Relaxed structures from a DFT study of gaseous SiF(OEt); name: ethoxofluorosilicon

They can include metastable forms and fragments. An ion may have rearranged or come apart. Learned potentials proposed many of the starting structures.

The neutral form of SiF(OEt) (2 C, 1 F, 5 H, 1 O and 1 Si atoms, singlet), relaxed in ωB97X-D3(BJ):
10
pbc="F F F"
Si -0.371 2.295 0.913
F 1.161 1.909 1.313
C 0.219 -0.685 -0.968
C -0.374 -0.441 0.406
O -0.983 0.854 0.466
H -0.545 -0.574 -1.74
H 0.629 -1.697 -1.027
H 1.026 0.024 -1.168
H 0.396 -0.518 1.178
H -1.159 -1.167 0.627

The cation of SiF(OEt) (2 C, 1 F, 5 H, 1 O and 1 Si atoms, charge +1, doublet), relaxed in ωB97X-D3(BJ):
10
pbc="F F F"
Si 1.926 0.121 -0.946
F 3.474 0.036 -0.903
C -1.2 0.127 -0.335
C -0.268 -0.164 0.814
O 1.145 -0.133 0.377
H -1.104 -0.626 -1.123
H -1.025 1.126 -0.744
H -2.231 0.095 0.024
H -0.319 0.581 1.607
H -0.397 -1.162 1.229

The anion of SiF(OEt) (2 C, 1 F, 5 H, 1 O and 1 Si atoms, charge -1, doublet), relaxed in ωB97X-D3(BJ):
10
pbc="F F F"
Si 0.488 2.335 0.862
F 1.852 1.322 0.963
C 0.149 -0.95 -0.638
C -0.735 -0.028 0.196
O -0.511 1.322 -0.113
H -0.031 -0.781 -1.704
H -0.062 -2.003 -0.41
H 1.198 -0.74 -0.426
H -0.554 -0.217 1.266
H -1.794 -0.261 0.003
